Relaxed surfaces of InGa3Be2Sn2As8 (P-4)

Miller indices refer to the conventional cell with roughly a = 5.7 Å, c = 11.4 Å. A slab's termination, or an adsorbate's site, needn't be the most stable one. Unless it was free, the lattice is the bulk crystal's, which may come from another functional.

A (110) slab (24 As, 6 Be, 9 Ga, 3 In and 6 Sn atoms), relaxed in r2SCAN with the first 16 atoms held:
48
Lattice="8.0494 0 0 0 11.4328 0 0 0 24.7101" pbc="T T F"
As 6.05 4.304 11.21
As 2.104 9.913 11.195
In 0 0 11.411
Ga 4.025 0 11.411
Ga 0 5.716 11.411
Ga 4.025 5.716 11.411
As 2 4.304 11.613
As 5.946 9.913 11.628
As 3.808 1.52 13.332
Be 2.012 2.919 13.424
Sn 6.037 2.896 13.424
As 4.226 7.129 13.436
As 7.848 7.129 13.411
Sn 2.012 8.536 13.424
Be 6.037 8.514 13.424
As 0.217 1.52 13.515
As 2.015 4.224 7.123
As 6.127 9.792 7.072
As 6.037 4.096 7.301
As 1.884 9.654 7.287
Ga 0.028 11.021 7.834
In 3.955 11.053 7.762
Ga 4.073 5.335 7.856
Ga 8.003 5.339 7.878
As 7.828 1.532 9.263
Be 6.035 2.973 9.314
Be 2.014 8.585 9.319
Sn 2.012 2.892 9.386
As 0.213 7.177 9.44
As 3.809 7.163 9.408
Sn 6.031 8.539 9.38
As 4.249 1.544 9.47
As 2.024 4.359 15.211
As 6.109 10.007 15.188
Ga 0.01 0.036 15.499
Ga 4.041 5.748 15.489
Ga 8.033 5.733 15.462
In 4.001 0.084 15.562
As 6.032 4.29 15.636
As 1.918 9.927 15.651
Be 6.035 2.531 16.997
Be 1.969 8.135 16.952
Sn 6.052 8.172 17.009
Sn 2.002 2.548 17.065
As 7.846 1.315 17.607
As 0.18 6.948 17.612
As 3.821 7.032 17.595
As 4.218 1.494 17.822

A (102) slab (24 As, 6 Be, 9 Ga, 3 In and 6 Sn atoms), relaxed in r2SCAN with the first 16 atoms held:
48
Lattice="5.6918 0 0 0 16.1337 0 0 0 24.7685" pbc="T T F"
As 1.334 0.15 11.203
Ga 2.846 2.078 11.422
As 1.641 4.221 11.423
Ga 2.846 10.144 11.422
Sn 2.846 14.151 11.395
Be 2.846 6.154 11.465
As 1.557 8.033 11.541
As 1.272 12.055 11.505
As 4.135 6.238 13.343
As 4.42 10.235 13.332
In 0 0.07 13.438
Ga 0 8.136 13.438
Be 0 12.127 13.396
Sn 0 4.13 13.465
As 4.357 13.969 13.529
As 4.051 2.088 13.565
As 1.393 4.192 6.968
As 1.368 8.271 7.156
As 1.378 12.001 7.266
As 1.118 16.019 7.267
Sn 2.493 1.977 7.783
Ga 2.485 6.24 7.804
Be 2.448 10.14 7.863
Ga 2.455 14.042 7.88
In 0.055 4.12 9.313
As 4.117 10.271 9.316
Ga 0.055 12.131 9.313
As 4.447 14.242 9.298
Be 0.019 16.125 9.323
Sn 0.023 8.211 9.392
As 4.422 1.864 9.5
As 4.115 6.137 9.57
As 1.387 12.238 15.24
As 1.699 0.196 15.469
Be 2.869 2.15 15.538
Ga 2.898 6.147 15.528
As 1.266 8.019 15.538
Sn 2.88 10.078 15.477
Ga 2.881 14.162 15.501
As 1.59 4.028 15.571
Sn 5.349 0.195 17.046
Ga 5.318 4.257 16.979
Be 5.282 8.096 16.998
In 5.336 12.064 17.142
As 4.011 2.292 17.565
As 4.203 6.259 17.586
As 3.987 14.239 17.744
As 4.136 9.874 17.76

A (111) slab (24 As, 6 Be, 9 Ga, 3 In and 6 Sn atoms), relaxed in r2SCAN with the first 19 atoms held:
48
Lattice="8.0494 0 0 4.0247 12.1205 0 0 0 25.3108" pbc="T T F"
Ga 4.025 2.719 10.548
Ga 8.049 2.719 10.548
As 7.833 10.243 10.966
As 4.241 10.182 11.139
Be 6.037 11.533 11.517
Sn 10.062 11.511 11.51
As 10.153 6.75 11.737
As 5.946 6.606 12.146
Ga 4.025 8.111 12.446
In 8.049 8.111 12.446
As 4.226 3.379 12.927
As 7.848 3.387 12.903
Sn 2.012 4.711 13.383
Be 6.037 4.69 13.375
As 2.025 0.117 13.686
As 10.049 12.104 14.066
Ga 4.025 1.383 14.344
Ga 8.049 1.383 14.344
As 3.808 8.907 14.763
As 11.872 11.522 7.002
As 8.292 11.324 7.123
As 6.194 7.892 7.828
Sn 2.034 0.153 8.013
Be 6.051 0.154 8.109
In 4.14 9.354 8.543
Ga 7.995 9.35 8.627
As 9.998 7.917 8.815
As 3.852 4.57 8.981
As 8.242 4.582 9.024
Sn 6.044 5.922 9.549
Be 2.029 5.821 9.557
As 6.044 1.439 9.928
As 2.008 1.315 10.345
As 8.323 8.863 14.989
Sn 6.053 10.166 15.312
Be 10.109 10.255 15.456
As 6.176 5.188 15.663
Ga 8.051 6.647 15.833
In 4.104 6.649 15.892
As 1.951 5.221 16.081
As 3.958 2.105 16.742
As 8.144 2.051 16.743
Be 2.006 3.074 16.738
Ga 8.101 11.95 17.55
Ga 4.022 11.922 17.579
As 10.086 10.596 17.733
Sn 6.084 3.466 17.78
As 6.062 10.608 17.895

A (110) slab (48 As, 12 Be, 18 Ga, 6 In and 12 Sn atoms), relaxed in r2SCAN:
96
Lattice="8.0494 0 0 0 22.8656 0 0 0 26.5973" pbc="T T F"
As 7.837 1.572 6.907
As 4.244 1.375 7.136
As 3.823 6.93 7.091
As 0.22 7.024 7.109
Sn 6.017 8.112 7.613
Sn 2.022 2.51 7.678
Be 6.032 2.571 7.748
Be 2.057 8.113 7.74
As 2.131 21.373 8.876
As 2.096 9.948 8.995
As 6.031 15.796 8.964
As 6.039 4.328 9.13
As 2.004 15.666 9.134
In 7.996 22.823 9.078
Ga 4.09 22.819 9.211
Ga 4.031 5.738 9.291
Ga 8.039 5.745 9.25
As 5.938 21.275 9.25
As 2.001 4.379 9.53
As 5.971 9.927 9.504
In 0.046 11.367 9.629
Ga 3.989 11.253 9.686
Ga 0.046 16.919 9.716
Ga 3.964 16.927 9.738
As 3.811 1.608 11.139
Be 2.001 14.564 11.138
Be 6.039 20.114 11.132
Sn 2.002 20.175 11.141
As 3.79 13.092 11.175
Sn 6.03 14.487 11.219
As 0.217 1.574 11.275
As 4.226 7.203 11.296
As 7.853 7.164 11.275
As 4.208 18.748 11.312
As 7.857 18.733 11.283
Sn 6.042 2.944 11.359
Be 2.007 2.974 11.358
Be 6.061 8.537 11.414
Sn 1.999 8.597 11.407
As 0.226 13.138 11.441
As 2.03 15.831 13.047
As 6.12 21.465 12.996
As 2.03 4.396 13.125
As 6.133 10.003 13.114
Ga 0.014 0.095 13.195
In 4.004 0.112 13.235
Ga 4.029 5.831 13.33
Ga 8.047 5.812 13.344
Ga 0.002 17.244 13.253
Ga 4.021 17.264 13.267
In 4.046 11.545 13.362
Ga 8.035 11.527 13.402
As 6.019 15.829 13.472
As 1.917 21.436 13.483
As 6.02 4.398 13.551
As 1.929 10.033 13.602
As 7.824 1.705 15.156
Sn 2.007 14.377 15.238
Be 6.043 14.407 15.239
Be 1.988 19.969 15.183
Sn 6.051 20.03 15.19
As 0.193 7.3 15.315
As 3.842 7.315 15.285
As 7.832 13.007 15.322
As 0.196 18.596 15.323
As 3.824 18.636 15.302
As 4.26 1.66 15.422
Sn 2.019 3.054 15.378
Be 6.048 3.131 15.459
Be 2.01 8.681 15.466
Sn 6.047 8.742 15.456
As 4.238 13.041 15.458
Ga 4.086 5.494 16.859
Ga 8.003 5.487 16.881
Ga 4.061 22.686 16.912
In 8.003 22.8 16.969
As 6.049 15.812 17.068
As 2.079 21.36 17.093
As 2.111 9.842 17.347
Ga 0.01 17.178 17.347
Ga 4.018 17.171 17.306
Ga 3.96 11.387 17.387
As 6.046 4.233 17.463
In 0.054 11.391 17.52
As 2.01 15.761 17.468
As 2.018 4.364 17.634
As 5.954 21.38 17.602
As 5.919 9.94 17.721
Be 2.018 14.004 18.849
Sn 6.027 13.943 18.919
Be 5.993 19.546 18.857
Sn 2.032 19.545 18.984
As 3.805 12.808 19.462
As 4.227 18.363 19.506
As 7.829 18.457 19.488
As 0.212 13.005 19.69
